Relaxed crystal structures

In3GaBi4 (P-43m), relaxed in r2SCAN+rVV10:
{"group": "P-43m", "cell": {"a": 6.616}, "sites": [["In", "3c", 0, 0.5, 0.5], ["Ga", "1a", 0, 0, 0], ["Bi", "4e", 0.2413, 0.2413, 0.2413]]}
